Relaxed point defects in Sr3Ca3Sc2Ir2O12 (R32)

Each is one defect in a periodic cell, named by the atoms that it adds and removes. Nearby atoms may have rearranged, and its site needn't be the most stable one. Unless it was free, the lattice is the bulk crystal's, which may come from another functional.

Ca in place of one O atom (Ca10Ir6O35Sc6Sr9, charge +4), loosely relaxed in r2SCAN:
66
Lattice="4.7363 -8.2036 0 -4.7363 -8.2036 0 0 0 -11.0448" pbc="T T T"
Sr -1.725 -13.35 -11.024
Sr -1.731 -3.094 -11.039
Sc 4.359 -8.277 -10.897
O 0.7 -12.424 -10.751
O 1.069 -9.774 -10.579
O -1.578 -10.823 -10.519
Sr -0.77 -8.39 -10.494
Ir 0.037 -5.511 -10.141
O -3.253 -8.24 -10.028
O 3.718 -9.56 -9.481
O 3.887 -6.816 -9.532
Sc 0.057 -11.058 -9.159
Ca -2.971 -5.749 -9.213
Ca 1.286 -2.822 -9.171
Ca 1.829 -7.927 -9.012
O -0.985 -4.271 -8.865
O 1.547 -5.192 -8.816
O -0.561 -6.893 -8.73
Ir -4.696 -8.223 -8.322
O -1.595 -11.149 -7.776
O 0.623 -9.484 -7.804
O 0.964 -12.289 -7.739
Sr -1.241 -13.664 -7.352
Sr -1.744 -8.534 -7.35
Sr 2.983 -10.682 -7.342
Sc -0.008 -5.444 -7.348
O 3.213 -8.071 -7.005
O -3.743 -6.912 -7.031
O 0.723 -1.473 -6.992
Ir -0.015 -10.944 -6.463
O -0.955 -6.728 -5.945
O 1.544 -5.694 -5.907
O -0.62 -4.017 -5.879
Ca 1.702 -13.374 -5.616
Sc -4.697 -8.213 -5.59
Ca 1.276 -8.222 -5.57
Ca 1.679 -3.033 -5.573
O -0.995 -9.666 -5.193
O -0.645 -12.355 -5.124
O 1.51 -10.735 -5.112
Ir -0.023 -5.5 -4.591
O 0.61 -14.913 -4.173
O 3.204 -8.489 -4.202
O -3.884 -9.464 -4.023
Sr -1.771 -7.86 -3.962
Sc -0.114 -10.874 -3.753
Sr 2.932 -5.739 -3.79
Sr -1.263 -2.761 -3.695
O 0.645 -7.032 -3.327
O 0.938 -4.217 -3.29
O -1.611 -5.354 -3.202
Ir 4.595 -8.094 -2.811
O -1.018 -12.134 -2.254
O 1.418 -10.918 -2.31
Ca 1.184 -13.177 -2.047
O -1.05 -9.323 -1.984
Ca -3.008 -10.86 -1.908
Ca 1.535 -8.596 -1.884
Sc 0.053 -5.554 -1.862
O 3.809 -9.447 -1.454
O 0.012 -15.029 -1.336
Ca -2.57 -7.611 -1.164
Ir -0.085 -10.88 -0.882
O 0.629 -4.047 -0.459
O 1.083 -6.825 -0.42
O -1.563 -5.881 -0.423

Ca in place of one O atom (Ca10Ir6O35Sc6Sr9, charge -2), loosely relaxed in r2SCAN:
66
Lattice="4.7363 -8.2036 0 -4.7363 -8.2036 0 0 0 -11.0448" pbc="T T T"
Sc 4.719 -8.214 -11.029
Sr -1.713 -13.395 -10.925
O -1.411 -10.944 -10.487
O 1.248 -9.802 -10.508
O 0.761 -12.835 -10.401
Sr -0.705 -8.492 -10.318
Ir -0.021 -5.524 -10.111
O -0.762 -1.339 -9.571
O -0.632 -15.079 -9.496
Ca 1.305 -2.686 -9.307
Sc 0.164 -11.243 -9.247
Ca 2.084 -8.019 -9.005
Ca -3.012 -5.884 -8.946
O 1.561 -5.56 -8.791
O -0.769 -4.111 -8.809
O -0.863 -6.779 -8.704
Ir -4.505 -8.293 -8.263
O 0.572 -9.55 -7.939
O -1.597 -11.267 -7.847
O 1.037 -12.36 -7.621
Sr -1.753 -8.624 -7.378
Sr -1.258 -13.725 -7.286
Sr 2.999 -10.628 -7.346
Sc 0.024 -5.41 -7.333
O 0.662 -1.534 -6.856
O 2.823 -7.969 -6.825
O -3.706 -7.001 -6.794
Ir -0.039 -10.965 -6.505
O -0.671 -6.812 -6.002
O -0.857 -4.087 -5.868
O 1.541 -5.298 -5.845
Sc 4.462 -8.185 -5.522
Ca 1.554 -13.174 -5.428
Ca -3.02 -11.151 -5.431
Ca 1.13 -8.294 -5.433
O -1.038 -9.673 -5.341
O -0.678 -12.284 -5.069
O 1.462 -10.694 -5.142
Ir -0.058 -5.453 -4.559
Sr -2.127 -7.773 -4.392
O 0.423 -14.818 -4.193
O -3.992 -9.408 -4.161
O 2.881 -8.387 -4.096
Sr -1.28 -2.626 -3.696
Sc -0.189 -10.733 -3.604
Sr 2.931 -5.716 -3.643
O 0.637 -6.893 -3.206
O -1.689 -5.47 -3.205
O 0.808 -4.08 -3.238
O -1.419 -9.346 -2.818
Ir -4.617 -8.038 -2.694
O 1.534 -10.908 -2.327
O -0.972 -12.074 -2.184
Ca 1.881 -8.446 -1.886
Sc 0.028 -5.445 -1.837
Ca 1.054 -13.308 -1.703
Ca -3.001 -10.594 -1.737
Ca -1.983 -7.636 -1.635
O -0.632 -1.362 -1.465
O 3.825 -6.815 -1.389
Ir 0.073 -10.781 -0.899
O -1.577 -5.635 -0.486
O 0.842 -6.872 -0.418
O 0.743 -4.067 -0.349
O -2.891 -8.814 -0.053
Sr -1.675 -3.073 0

Ca in place of one O atom (Ca10Ir6O35Sc6Sr9, charge -4), loosely relaxed in r2SCAN:
66
Lattice="4.7363 -8.2036 0 -4.7363 -8.2036 0 0 0 -11.0448" pbc="T T T"
Sc 4.645 -8.276 -11.007
Sr 3.006 -5.25 -10.944
O -2.902 -7.932 -10.771
Sr -0.641 -8.521 -10.714
O -1.507 -10.866 -10.445
O 1.226 -9.945 -10.319
Ir 0.073 -5.656 -10.229
O 0.201 -13.043 -9.619
O 3.755 -7.193 -9.579
O -0.481 -1.583 -9.591
Ca -2.705 -5.987 -9.514
Ca 1.362 -2.965 -9.158
Sc 0.069 -11.207 -9.045
O -0.907 -4.358 -8.876
Ca 1.792 -7.897 -8.816
O -0.49 -7.03 -8.785
O 1.767 -5.184 -8.522
Ir -4.512 -8.357 -8.292
O -1.558 -11.155 -7.656
O 0.636 -9.518 -7.673
Sr -0.983 -13.746 -7.413
O 1.212 -12.185 -7.431
Sr 3.063 -10.615 -7.449
Sr -1.729 -8.598 -7.403
Sc 0.129 -5.43 -7.407
O 0.753 -1.516 -6.866
O 2.84 -7.917 -6.77
O -3.731 -7.035 -6.794
Ir 0.022 -10.941 -6.318
O -0.765 -6.752 -6.042
O -0.619 -3.964 -5.965
O 1.642 -5.405 -5.801
Ca 1.72 -13.301 -5.578
Sc 4.496 -8.209 -5.559
Ca -2.989 -11.228 -5.55
Ca 1.136 -8.25 -5.451
O -1.076 -9.669 -5.202
O 1.508 -10.627 -5.008
O -0.546 -12.296 -4.864
Ir -0.042 -5.423 -4.634
Sr -2.041 -7.821 -4.293
O 0.435 -14.878 -4.166
O -3.924 -9.494 -4.156
O 2.874 -8.348 -4.081
Sr 2.844 -5.752 -3.67
Sr -1.271 -2.667 -3.7
Sc -0.197 -10.644 -3.511
O -1.794 -5.348 -3.54
O 0.451 -6.917 -3.283
O 0.787 -4.137 -3.221
Ir -4.607 -8.145 -2.708
O -1.271 -9.193 -2.455
Ca 0.942 -13.224 -2.378
O 1.494 -10.857 -2.273
O -1.075 -12.017 -2.164
Ca 1.884 -8.399 -1.996
Ca -3.052 -10.679 -1.838
Sc -0.15 -5.437 -1.781
Ca -2.241 -7.368 -1.63
O 3.811 -6.9 -1.455
O -0.569 -1.47 -1.479
O -2.166 -5.264 -0.979
Ir 0.09 -10.98 -0.762
O 0.956 -6.873 -0.619
O 0.707 -4.097 -0.429
Sr -1.66 -3.111 -0.013

Ca in place of one O atom (Ca10Ir6O35Sc6Sr9, charge +3, atomic moments summing to 0.9 μB), loosely relaxed in r2SCAN:
66
Lattice="4.7363 -8.2036 0 -4.7363 -8.2036 0 0 0 -11.0448" pbc="T T T"
Sr -1.725 -13.344 -11.032
Sc 4.349 -8.252 -10.94
O 0.699 -12.414 -10.743
O 1.072 -9.763 -10.571
O -1.577 -10.797 -10.516
Sr -0.764 -8.371 -10.542
Ir 0.042 -5.508 -10.136
O -3.261 -8.207 -10.032
O 3.718 -9.55 -9.505
O 3.878 -6.808 -9.528
Sc 0.051 -11.05 -9.16
Ca -2.984 -5.748 -9.209
Ca 1.283 -2.82 -9.17
Ca 1.831 -7.933 -9.014
O -0.983 -4.274 -8.859
O 1.548 -5.198 -8.803
O -0.561 -6.903 -8.732
Ir -4.703 -8.223 -8.335
O 0.959 -12.303 -7.751
O -1.595 -11.156 -7.778
O 0.62 -9.494 -7.797
Sr -1.242 -13.68 -7.338
Sr 2.985 -10.685 -7.349
Sr -1.758 -8.537 -7.341
Sc -0.005 -5.451 -7.34
O 3.205 -8.091 -7.022
O -3.763 -6.924 -7.022
O 0.712 -1.485 -7.018
Ir -0.01 -10.965 -6.464
O -0.98 -6.714 -5.942
O 1.544 -5.71 -5.896
O -0.611 -4.016 -5.885
Ca 1.717 -13.407 -5.604
Ca 1.285 -8.232 -5.564
Ca 1.673 -3.036 -5.566
Sc 0.007 -0.032 -5.549
O -0.959 -9.663 -5.197
O -0.627 -12.386 -5.109
O 1.52 -10.773 -5.119
Ir -0.027 -5.497 -4.585
O 0.682 -14.961 -4.162
O 3.122 -8.404 -4.205
O -3.873 -9.553 -4.123
Sr -1.763 -7.881 -3.937
Sc -0.108 -10.882 -3.756
Sr 2.971 -5.806 -3.74
Sr -1.262 -2.731 -3.702
O 0.619 -7.017 -3.308
O 0.953 -4.237 -3.277
O -1.616 -5.324 -3.201
Ir -4.695 -8.164 -2.761
O -1.026 -12.101 -2.257
O 1.419 -10.914 -2.309
Ca 1.152 -13.187 -2.046
O -1.025 -9.315 -1.985
Ca -3.028 -10.821 -1.926
Ca 1.598 -8.578 -1.936
Sc 0.045 -5.539 -1.858
O 3.855 -9.503 -1.458
O -0.159 -14.942 -1.321
Ca -2.64 -7.553 -1.137
Ir -0.082 -10.862 -0.881
O 1.083 -6.819 -0.429
O -1.567 -5.833 -0.421
O 0.636 -4.035 -0.445
Sr -1.729 -3.095 0

Ca in place of one O atom (Ca10Ir6O35Sc6Sr9, charge -1, atomic moments summing to 1 μB), loosely relaxed in r2SCAN:
66
Lattice="4.7363 -8.2036 0 -4.7363 -8.2036 0 0 0 -11.0448" pbc="T T T"
Sc 4.702 -8.237 -11.039
Sr 3 -5.209 -10.965
O 0.776 -12.627 -10.561
O -1.453 -10.989 -10.466
O 1.182 -9.828 -10.523
Sr -0.731 -8.497 -10.247
Ir -0.039 -5.53 -10.108
O 3.92 -9.499 -9.574
O -0.54 -15.001 -9.537
Ca 1.281 -2.662 -9.3
Sc 0.115 -11.186 -9.189
Ca -3.06 -5.833 -9.099
Ca 2.098 -7.998 -9.001
O 1.553 -5.586 -8.8
O -0.745 -4.085 -8.819
O -0.935 -6.747 -8.696
Ir -4.519 -8.253 -8.273
O 0.524 -9.493 -7.929
O -1.637 -11.224 -7.8
O 1.01 -12.338 -7.674
Sr -1.268 -13.719 -7.291
Sr 2.997 -10.609 -7.349
Sr -1.803 -8.565 -7.304
Sc 0.001 -5.414 -7.34
O 0.621 -1.499 -6.853
O 2.845 -7.961 -6.817
O -3.745 -6.958 -6.815
Ir -0.043 -10.955 -6.498
O -0.741 -6.786 -5.966
O 1.525 -5.328 -5.855
O -0.836 -4.063 -5.882
Ca 1.606 -13.258 -5.508
Sc 4.512 -8.179 -5.509
Ca 1.69 -2.965 -5.481
Ca 1.154 -8.27 -5.441
O -1.048 -9.708 -5.273
O -0.63 -12.338 -5.111
O 1.474 -10.701 -5.144
Ir -0.062 -5.431 -4.559
Sr -1.99 -7.825 -4.223
O 0.509 -14.828 -4.148
O -3.887 -9.415 -4.133
O 2.918 -8.389 -4.093
Sc -0.134 -10.812 -3.66
Sr 2.93 -5.749 -3.683
Sr -1.269 -2.63 -3.695
O 0.638 -6.88 -3.232
O -1.672 -5.435 -3.18
O 0.826 -4.084 -3.237
Ir -4.581 -8.066 -2.685
O -1.072 -9.344 -2.556
O 1.504 -10.947 -2.314
O -0.988 -12.126 -2.233
Ca 1.061 -13.363 -1.861
Ca 1.833 -8.441 -1.911
Ca -3.017 -10.606 -1.751
Sc 0.018 -5.446 -1.838
Ca -1.993 -7.629 -1.52
O -0.624 -1.393 -1.483
O 3.791 -6.867 -1.417
Ir 0.011 -10.871 -0.89
O -1.619 -5.644 -0.451
O 0.787 -6.908 -0.419
O 0.732 -4.084 -0.363
O -2.909 -8.868 -0.026
Sr -1.688 -3.073 -0.005

Ca in place of one O atom (Ca10Ir6O35Sc6Sr9, charge -3, atomic moments summing to 1 μB), loosely relaxed in r2SCAN:
66
Lattice="4.7363 -8.2036 0 -4.7363 -8.2036 0 0 0 -11.0448" pbc="T T T"
Sc 4.664 -8.255 -11.019
Sr 2.976 -5.262 -10.976
O -2.895 -7.844 -10.732
Sr -0.674 -8.562 -10.571
O -1.524 -10.882 -10.491
O 1.217 -9.958 -10.342
Ir -0.007 -5.588 -10.198
O 0.156 -13.073 -9.661
O 3.731 -7.215 -9.589
O -0.461 -1.58 -9.61
Ca -2.813 -6.016 -9.264
Ca 1.345 -2.959 -9.176
Sc 0.068 -11.239 -9.08
Ca 1.78 -7.861 -8.777
O -0.572 -6.97 -8.752
O -0.896 -4.286 -8.834
O 1.678 -5.336 -8.681
Ir -4.537 -8.361 -8.295
O -1.583 -11.19 -7.696
O 0.605 -9.511 -7.719
O 1.197 -12.21 -7.471
Sr -1.054 -13.737 -7.435
Sr 3.036 -10.599 -7.439
Sr -1.747 -8.613 -7.366
Sc 0.081 -5.416 -7.381
O -3.754 -6.988 -6.846
O 0.747 -1.492 -6.844
O 2.822 -7.866 -6.743
Ir 0.007 -10.948 -6.362
O -0.772 -6.746 -6.03
O 1.614 -5.329 -5.879
O -0.688 -3.965 -5.943
Sc 4.513 -8.186 -5.568
Ca 1.678 -13.26 -5.535
Ca -2.987 -11.199 -5.512
Ca 1.138 -8.277 -5.419
O -1.062 -9.68 -5.212
O 1.493 -10.653 -5.035
O -0.576 -12.303 -4.94
Ir -0.025 -5.409 -4.652
Sr -2.019 -7.822 -4.272
O 0.477 -14.853 -4.164
O -3.893 -9.448 -4.143
O 2.906 -8.386 -4.077
Sr 2.903 -5.757 -3.724
Sr -1.258 -2.631 -3.718
Sc -0.169 -10.704 -3.534
O -1.726 -5.371 -3.454
O 0.552 -6.902 -3.329
O 0.852 -4.095 -3.291
Ir -4.585 -8.111 -2.699
O -1.224 -9.238 -2.477
O 1.528 -10.928 -2.275
Ca 1.031 -13.281 -2.194
O -1.022 -12.077 -2.188
Ca 1.866 -8.392 -1.983
Ca -3.017 -10.672 -1.853
Sc -0.074 -5.4 -1.904
Ca -2.127 -7.422 -1.592
O 3.746 -6.922 -1.457
O -0.539 -1.451 -1.494
Ir 0.099 -10.993 -0.787
O -1.896 -5.333 -0.849
O 0.744 -6.881 -0.631
O 0.699 -4.091 -0.456
Sr -1.646 -3.065 -0.026

Sc in place of one O atom (Ca9Ir6O35Sc7Sr9, charge +1), loosely relaxed in r2SCAN:
66
Lattice="4.7363 -8.2036 0 -4.7363 -8.2036 0 0 0 -11.0448" pbc="T T T"
Sr -1.181 -8.224 -10.989
Sr -1.709 -3.126 -11.021
O 0.676 -12.457 -10.598
O -1.564 -10.762 -10.581
O 1.031 -9.724 -10.559
Ir 0.047 -5.451 -10.1
O -0.534 -14.944 -9.667
O 3.843 -9.44 -9.695
O -3.094 -8.406 -9.597
Ca 1.847 -7.905 -9.273
Sc 0.033 -10.971 -9.176
Ca -3.01 -5.754 -9.209
Ca 1.299 -2.72 -9.201
O 1.605 -5.196 -8.803
O -0.894 -4.125 -8.826
O -0.496 -6.885 -8.72
Ir -4.704 -8.2 -8.374
O 0.607 -9.424 -7.862
O 1.042 -12.178 -7.729
O -1.524 -11.147 -7.681
Sr -1.187 -13.621 -7.369
Sr 2.992 -10.588 -7.369
Sr -1.816 -8.525 -7.399
Sc -0.033 -5.326 -7.384
O 3.11 -7.973 -7.187
O -3.772 -6.881 -7.032
O 0.64 -1.518 -7.048
Ir 0.074 -10.838 -6.405
Ca 1.07 -7.885 -6.275
O -0.941 -6.717 -5.951
O 1.548 -5.421 -5.977
O -0.817 -4.076 -5.806
Ca -3.033 -11.143 -5.555
Sc 4.697 -8.179 -5.648
Ca -2.995 -5.322 -5.567
O -0.351 -12.344 -5.094
O -1.083 -9.737 -5.118
O 1.596 -10.174 -5.048
Ir 0.028 -5.517 -4.585
O 0.579 -15.024 -4.157
O 0.734 -1.351 -4.206
Sc 2.074 -8.508 -3.944
Sr 3.068 -5.604 -3.717
Sc 0.021 -10.881 -3.603
Sr -1.84 -7.981 -3.645
Sr -1.174 -2.978 -3.553
O 0.855 -6.995 -3.268
O -1.536 -5.494 -3.213
O 0.966 -4.229 -3.23
Ir 4.39 -8.298 -2.959
O -1.022 -12.123 -2.184
O 1.56 -11.376 -2.204
O -0.604 -9.501 -2.167
Ca 1.344 -13.808 -1.811
Ca -2.987 -10.658 -1.793
Sc 0.073 -5.552 -1.8
O 3.764 -6.982 -1.487
O -0.65 -1.485 -1.462
O -3.053 -8.039 -1.405
Ca 1.873 -8.574 -1.28
Ir 0.027 -10.983 -0.87
O -1.542 -5.681 -0.387
O 0.675 -4.02 -0.44
O 0.999 -6.79 -0.298
Sc -4.608 -8.207 -0.117
Sr -1.71 -13.364 -0.011

Sc in place of one O atom (Ca9Ir6O35Sc7Sr9, charge +3), loosely relaxed in r2SCAN:
66
Lattice="4.7363 -8.2036 0 -4.7363 -8.2036 0 0 0 -11.0448" pbc="T T T"
Sr -1.27 -8.192 -10.999
Sr -1.761 -3.053 -10.995
O 0.634 -12.445 -10.622
O -1.586 -10.722 -10.571
O 0.988 -9.653 -10.621
Ir 0.021 -5.445 -10.124
O -0.713 -14.988 -9.557
O 3.758 -9.444 -9.565
O -3.3 -8.33 -9.547
Ca 1.745 -7.907 -9.341
Sc 0.047 -10.965 -9.207
Ca -3.017 -5.712 -9.197
Ca 1.264 -2.781 -9.215
O -0.552 -6.889 -8.778
O 1.575 -5.199 -8.81
O -0.9 -4.146 -8.828
Ir 4.673 -8.204 -8.224
O 0.693 -9.434 -7.863
O 1.039 -12.204 -7.724
O -1.488 -11.159 -7.705
Sr -1.822 -8.564 -7.574
Sr -1.207 -13.662 -7.351
Sc -0.036 -5.352 -7.391
Sr 3.023 -10.611 -7.332
O -3.703 -6.887 -7.03
O 0.749 -1.538 -7.026
Ir 0.092 -10.852 -6.436
O 3.241 -8.112 -6.372
Ca 0.612 -8.03 -6.103
O -1.085 -6.647 -5.986
O 1.533 -5.569 -5.997
O -0.748 -4.057 -5.753
Sc -4.31 -8.234 -5.571
Ca -2.988 -5.233 -5.573
Ca -2.931 -11.232 -5.535
O -0.99 -9.61 -5.199
O -0.477 -12.291 -5.106
O 1.645 -10.283 -5.015
Ir 0.046 -5.576 -4.609
Sc 2.487 -8.506 -4.503
O 0.689 -14.989 -4.088
O -3.766 -9.6 -4.053
O 1.069 -7.289 -3.754
Sr 3.106 -5.618 -3.668
Sc 0.015 -10.838 -3.636
Sr -1.764 -7.933 -3.577
Sr -1.116 -3.008 -3.506
O -1.5 -5.471 -3.18
O 1.019 -4.329 -3.235
Ir 4.483 -8.293 -2.946
O -1.015 -12.085 -2.219
O 1.547 -11.182 -2.234
O -0.564 -9.43 -2.163
Ca 1.322 -13.767 -1.8
Ca -2.964 -10.642 -1.807
Sc 0.031 -5.458 -1.747
Ca 1.733 -8.566 -1.564
O 3.721 -6.976 -1.536
O -0.739 -1.434 -1.475
O -3.182 -8.025 -1.378
Ir 0 -10.933 -0.882
O 0.936 -6.785 -0.413
O -1.592 -5.632 -0.377
O 0.627 -3.96 -0.428
Sc 4.716 -8.198 -0.063
Sr -1.733 -13.355 -0.005

Sc in place of one O atom (Ca9Ir6O35Sc7Sr9, charge -1), loosely relaxed in r2SCAN:
66
Lattice="4.7363 -8.2036 0 -4.7363 -8.2036 0 0 0 -11.0448" pbc="T T T"
Sr -1.642 -3.144 -11.036
O 0.829 -12.315 -10.613
O -1.546 -10.935 -10.618
O 0.783 -9.626 -10.526
Ir 0.062 -5.403 -10.038
O -0.361 -14.817 -9.711
O 3.504 -9.177 -9.741
O -3.138 -8.561 -9.673
Ca -2.921 -5.7 -9.268
Sc 0.028 -10.948 -9.2
Ca 1.355 -2.768 -9.239
Ca 1.698 -7.769 -9.08
O -0.861 -3.988 -8.85
O -0.697 -6.763 -8.712
O 1.599 -5.226 -8.723
Ir 0.016 -16.35 -8.422
O -1.556 -11.137 -7.767
O 0.577 -9.339 -7.799
O 1.048 -12.109 -7.748
Sr -1.132 -13.59 -7.413
Sr 2.979 -10.459 -7.436
Sr -1.798 -8.502 -7.432
Sc -0.06 -5.277 -7.311
O -3.665 -6.864 -7.177
O 0.644 -1.444 -7.086
O 3.195 -7.855 -7.046
Ir -0.005 -10.81 -6.442
Ca 1.185 -7.886 -6.085
O -0.847 -6.753 -5.963
O 1.603 -5.501 -5.994
O -0.896 -3.907 -5.996
Ca -2.889 -5.262 -5.758
Sc -4.638 -8.09 -5.592
Ca 1.55 -2.976 -5.607
O -0.43 -12.394 -5.226
O -1.264 -9.812 -5.161
O 1.415 -10.144 -5.046
Ir 0.179 -5.681 -4.52
O -3.817 -6.678 -4.361
O 0.477 -1.423 -4.247
Sr 3.138 -5.704 -3.783
Sc -0.154 -11.014 -3.713
Sr -1.199 -3.094 -3.682
Sr -1.823 -7.97 -3.631
Sc 1.561 -8.77 -3.46
O 1.091 -4.344 -3.18
Ir 3.963 -8.409 -3.116
O -1.404 -5.513 -3.14
O 1.531 -10.685 -2.343
O -1.106 -9.907 -2.315
O -0.519 -12.453 -2.232
O 0.435 -7.748 -2.199
Ca 1.372 -13.905 -1.968
Ca -3.155 -10.739 -1.798
Sc 0.167 -5.736 -1.785
O 3.683 -7.037 -1.58
O -3.051 -7.855 -1.45
O -0.369 -1.585 -1.247
Ir 0.019 -10.961 -0.934
Ca 2.137 -8.55 -0.843
O -1.48 -5.66 -0.38
O 0.773 -4.096 -0.395
Sc -4.532 -8.178 -0.187
Sr -1.627 -13.381 -0.072
Sr -1.15 -8.206 -0.094
O 1.169 -6.744 -0.008

Sc in place of one O atom (Ca9Ir6O35Sc7Sr9, charge -3), loosely relaxed in r2SCAN:
66
Lattice="4.7363 -8.2036 0 -4.7363 -8.2036 0 0 0 -11.0448" pbc="T T T"
O -1.577 -10.89 -10.83
O 0.767 -12.429 -10.685
O 0.868 -9.749 -10.581
Ir 0.053 -5.49 -10.065
O -2.979 -8.631 -9.865
O 3.598 -9.261 -9.828
O -0.389 -14.843 -9.709
Ca 1.195 -2.669 -9.476
Ca -2.977 -5.745 -9.269
Sc -0.13 -11.014 -9.21
Ca 1.686 -7.894 -9.193
O -0.826 -4.046 -8.884
O -0.781 -6.792 -8.741
O 1.559 -5.563 -8.699
Ir 4.559 -8.139 -8.34
O -1.91 -11.123 -8.107
O 0.981 -12.284 -7.903
O 0.545 -9.449 -7.942
Sr 2.907 -10.573 -7.551
Sr -1.926 -8.549 -7.617
Sr -1.232 -13.649 -7.356
Sc -0.064 -5.266 -7.283
O -3.805 -6.935 -7.02
O 0.439 -1.432 -7.007
Ir 0.165 -10.96 -6.514
Ca 0.767 -8.274 -6.048
O -0.909 -6.722 -5.979
O 1.576 -4.982 -5.983
O -1.106 -3.949 -6.013
Ca -2.932 -10.961 -5.791
Sc -0.034 -16.345 -5.591
O 2.841 -7.391 -5.573
Ca -2.918 -5.32 -5.639
O -0.953 -9.722 -5.264
O -0.147 -12.364 -5.11
Ir 0.185 -5.573 -4.581
O 1.705 -9.646 -4.333
O -3.848 -9.537 -4.189
O 0.672 -14.98 -4.118
Sr -1.558 -13.647 -3.91
Sc 0.181 -10.826 -3.705
Sr -1.745 -8.002 -3.677
Sc 2.088 -7.899 -3.731
Sr -1.116 -2.907 -3.726
O -1.417 -5.571 -3.241
O 1.043 -4.303 -3.177
Ir 4.574 -8.259 -2.896
O 0.584 -7.694 -2.384
O -0.998 -9.87 -2.337
O -0.684 -12.41 -2.232
O 1.719 -11.376 -2.226
Ca 1.383 -13.762 -1.945
Ca -3.034 -10.766 -1.854
Sc 0.152 -5.729 -1.853
O -3.045 -7.829 -1.476
O 3.708 -7.026 -1.496
O -0.472 -1.531 -1.464
Ca 2.094 -8.684 -1.057
Ir 0.063 -11.049 -0.991
O -1.467 -5.661 -0.442
O 0.75 -4.109 -0.416
Sr -1.091 -8.267 -0.215
Sr -1.682 -13.413 -0.052
Sc -4.509 -8.154 -0.059
O 1.129 -6.833 -0.097
Sr -1.681 -3.2 -0.055

Sc in place of one O atom (Ca9Ir6O35Sc7Sr9, charge +2, atomic moments summing to 0.7 μB), loosely relaxed in r2SCAN:
66
Lattice="4.7363 -8.2036 0 -4.7363 -8.2036 0 0 0 -11.0448" pbc="T T T"
Sr -1.204 -8.22 -11.001
Sr -1.708 -3.112 -11.021
O 0.659 -12.449 -10.638
O -1.558 -10.756 -10.604
O 1.025 -9.707 -10.548
Ir 0.037 -5.451 -10.107
O 3.797 -9.411 -9.682
O -0.561 -14.946 -9.641
O -3.142 -8.402 -9.6
Sc 0.032 -10.974 -9.191
Ca 1.829 -7.884 -9.228
Ca -3.009 -5.74 -9.217
Ca 1.307 -2.74 -9.203
O 1.596 -5.221 -8.804
O -0.885 -4.121 -8.829
O -0.538 -6.879 -8.741
Ir -4.726 -8.201 -8.34
O 0.611 -9.424 -7.854
O 1.038 -12.188 -7.744
O -1.522 -11.157 -7.698
Sr -1.186 -13.635 -7.37
Sr 2.992 -10.596 -7.375
Sr -1.809 -8.53 -7.424
Sc -0.034 -5.345 -7.387
O 3.126 -7.986 -7.036
O -3.751 -6.913 -7.01
O 0.66 -1.52 -7.038
Ir 0.071 -10.852 -6.423
Ca 1.023 -7.934 -6.208
O -0.951 -6.719 -5.951
O 1.551 -5.49 -5.965
O -0.798 -4.074 -5.819
Ca -3.016 -11.171 -5.561
Sc -4.707 -8.215 -5.645
Ca -2.989 -5.321 -5.575
O -0.378 -12.364 -5.12
O -1.074 -9.735 -5.133
O 1.585 -10.189 -5.047
Ir 0.024 -5.518 -4.589
O 0.568 -15.026 -4.163
O 0.776 -1.361 -4.181
Sc 1.995 -8.603 -3.824
Sr -1.822 -7.973 -3.653
Sr 3.065 -5.617 -3.704
Sc -0.011 -10.91 -3.643
Sr -1.14 -2.985 -3.578
O 0.874 -6.998 -3.323
O -1.543 -5.479 -3.21
O 0.972 -4.243 -3.226
Ir 4.417 -8.286 -2.964
O 1.58 -11.226 -2.251
O -1.022 -12.072 -2.216
O -0.391 -9.394 -2.215
Ca 1.344 -13.787 -1.806
Ca -3.016 -10.667 -1.786
Sc 0.067 -5.55 -1.798
O 3.783 -6.96 -1.501
O -0.672 -1.463 -1.473
O -3.087 -8.087 -1.445
Ca 1.883 -8.563 -1.219
Ir 0.049 -10.934 -0.897
O -1.557 -5.676 -0.394
O 0.667 -4.017 -0.442
O 0.993 -6.788 -0.301
Sc -4.628 -8.202 -0.097
Sr -1.707 -13.352 -0.012

Sc in place of one O atom (Ca9Ir6O35Sc7Sr9, charge -2, atomic moments summing to 0.9 μB), loosely relaxed in r2SCAN:
66
Lattice="4.7363 -8.2036 0 -4.7363 -8.2036 0 0 0 -11.0448" pbc="T T T"
O -1.555 -10.949 -10.761
O 0.825 -12.42 -10.701
O 0.876 -9.723 -10.598
Ir 0.049 -5.463 -10.079
O -2.969 -8.723 -9.858
O 3.554 -9.22 -9.823
O -0.362 -14.83 -9.692
Ca 1.299 -2.77 -9.358
Sc -0.051 -11.004 -9.269
Ca -2.961 -5.708 -9.253
Ca 1.669 -7.843 -9.198
O -0.835 -4.023 -8.887
O -0.727 -6.781 -8.722
O 1.576 -5.399 -8.745
Ir 4.564 -8.138 -8.345
O 0.538 -9.431 -7.952
O 0.949 -12.259 -7.89
O -1.717 -11.08 -7.944
Sr -1.945 -8.521 -7.616
Sr 2.897 -10.536 -7.547
Sr -1.228 -13.673 -7.354
Sc -0.091 -5.231 -7.282
O -3.806 -6.936 -7.015
O 0.466 -1.463 -7.032
Ir 0.062 -10.936 -6.537
Ca 0.711 -8.202 -6.099
O -0.953 -6.697 -5.974
O 1.557 -5 -6
O -1.167 -3.94 -6.023
Ca -2.982 -10.974 -5.699
Sc 4.703 -8.16 -5.611
O 2.829 -7.416 -5.601
Ca -2.919 -5.362 -5.594
O -1 -9.702 -5.252
O -0.134 -12.327 -5.094
O 1.693 -9.795 -4.604
Ir 0.166 -5.571 -4.585
O -3.898 -9.547 -4.181
O 0.641 -14.998 -4.124
Sr -1.565 -13.692 -3.892
Sc 2.086 -8.06 -3.827
Sc 0.149 -10.816 -3.657
Sr -1.778 -8.004 -3.661
Sr -1.125 -2.95 -3.715
O -1.431 -5.574 -3.237
O 1.055 -4.313 -3.186
Ir 4.537 -8.267 -2.895
O 0.641 -7.747 -2.453
O -1.03 -9.865 -2.3
O -0.658 -12.407 -2.245
O 1.702 -11.264 -2.23
Ca 1.381 -13.768 -1.903
Sc 0.165 -5.756 -1.871
Ca -3.062 -10.768 -1.824
O -3.055 -7.846 -1.481
O 3.77 -7.015 -1.465
O -0.473 -1.526 -1.46
Ir 0.06 -11.045 -0.979
Ca 2.132 -8.639 -1.046
O -1.458 -5.683 -0.454
O 0.746 -4.104 -0.424
Sr -1.101 -8.266 -0.211
Sr -1.665 -13.426 -0.063
O 1.111 -6.812 -0.123
Sr -1.643 -3.177 -0.061
Sc -4.492 -8.179 -0.034
